Relaxed surfaces of Sn2PbGeTe4 (Pm)

Miller indices refer to the conventional cell with roughly a = 12.2 Å, b = 4.4 Å, c = 4.6 Å, beta = 90.3°. A slab's termination, or an adsorbate's site, needn't be the most stable one. Unless it was free, the lattice is the bulk crystal's, which may come from another functional.

A (100) slab (1 Ge, 1 Pb, 2 Sn and 4 Te atoms), relaxed in r2SCAN+rVV10 with the first 4 atoms held:
8
Lattice="4.3913 0 0 0 4.724 0 0 0 23.6861" pbc="T T F"
Te 0 0.062 10.088
Sn 2.196 2.786 10.41
Ge 0 1.739 13.347
Te 2.196 4.673 13.44
Sn 0 0.415 7.211
Te 2.196 2.432 7.472
Te 0 2.163 16.077
Pb 2.196 4.302 16.386

A (100) slab (1 Ge, 1 Pb, 2 Sn and 4 Te atoms), relaxed in r2SCAN+rVV10 with the first 4 atoms held:
8
Lattice="4.3913 0 0 0 4.724 0 0 0 23.6958" pbc="T T F"
Te 0 2.132 9.906
Pb 2.196 4.237 10.34
Sn 0 0.31 13.286
Te 2.196 2.308 13.5
Ge 0 1.7 7.231
Te 2.196 4.623 7.328
Te 0 4.664 16.207
Sn 2.196 2.636 16.384

A (111) slab (4 Ge, 4 Pb, 8 Sn and 16 Te atoms), relaxed in r2SCAN+rVV10 with the first 9 atoms held:
32
Lattice="6.4497 0 0 2.9167 12.6464 0 0 0 27.3471" pbc="T T F"
Sn 4.006 2.841 11.34
Ge 1.744 5.445 12.967
Te 5.388 5.434 13.367
Te 3.656 11.836 13.422
Sn 7.147 11.565 13.605
Te 2.032 7.978 13.925
Pb 5.068 8.443 13.869
Te 3.975 1.759 14.124
Sn 1.016 2.006 14.446
Te 0.599 0.773 7.329
Sn 4.059 0.718 7.54
Te 3.815 3.477 8.193
Sn 0.873 3.527 8.347
Sn 3.726 12.496 10.12
Te 2.181 6.256 10.368
Te 6.731 12.625 10.442
Ge 4.967 6.106 10.649
Te 5.26 8.806 10.761
Pb 8.296 9.196 11.1
Te 7.028 2.583 11.178
Sn 3.854 10.948 16.286
Te 2.252 4.672 16.527
Te 6.817 11.023 16.623
Ge 5.045 4.57 16.699
Te 5.342 7.272 17.031
Sn 4.231 1.248 17.105
Pb 1.976 7.655 17.243
Te 0.714 0.977 17.312
Ge 1.86 4.102 19.223
Te 5.505 3.959 19.406
Pb 5.171 6.841 20.053
Te 2.122 6.631 20.214
